Relaxed structures from a DFT study of gaseous TeEtCl; name: chloro(ethyl)tellurium

They can include metastable forms and fragments. An ion may have rearranged or come apart. Learned potentials proposed many of the starting structures.

The neutral form of TeEtCl (2 C, 1 Cl, 5 H and 1 Te atoms, singlet), relaxed in ωB97X-D3(BJ):
9
pbc="F F F"
Te 0.525 -2.016 -0.547
C -0.701 0.67 0.265
C 0.346 0.097 -0.677
H -1.693 0.275 0.037
H -0.467 0.419 1.302
H -0.734 1.76 0.181
H 1.339 0.505 -0.49
H 0.1 0.281 -1.727
Cl 1.284 -1.992 1.657

The cation of TeEtCl (2 C, 1 Cl, 5 H and 1 Te atoms, charge +1, doublet), relaxed in ωB97X-D3(BJ):
9
pbc="F F F"
Te 0.677 -2.014 0.061
C -0.747 0.667 0.044
C 0.402 -0.046 -0.663
H -1.699 0.157 -0.107
H -0.56 0.769 1.114
H -0.833 1.671 -0.377
H 1.366 0.447 -0.52
H 0.229 -0.182 -1.734
Cl 1.165 -1.47 2.182

The anion of TeEtCl (2 C, 1 Cl, 5 H and 1 Te atoms, charge -1, doublet), relaxed in ωB97X-D3(BJ):
9
pbc="F F F"
Te 0.541 0.736 2.039
C -0.069 0.312 -0.938
C -0.64 -0.03 0.429
H -0.674 -0.126 -1.744
H -0.031 1.395 -1.086
H 0.947 -0.08 -1.015
H -0.667 -1.109 0.579
H -1.65 0.369 0.558
Cl 2.243 -1.467 1.178
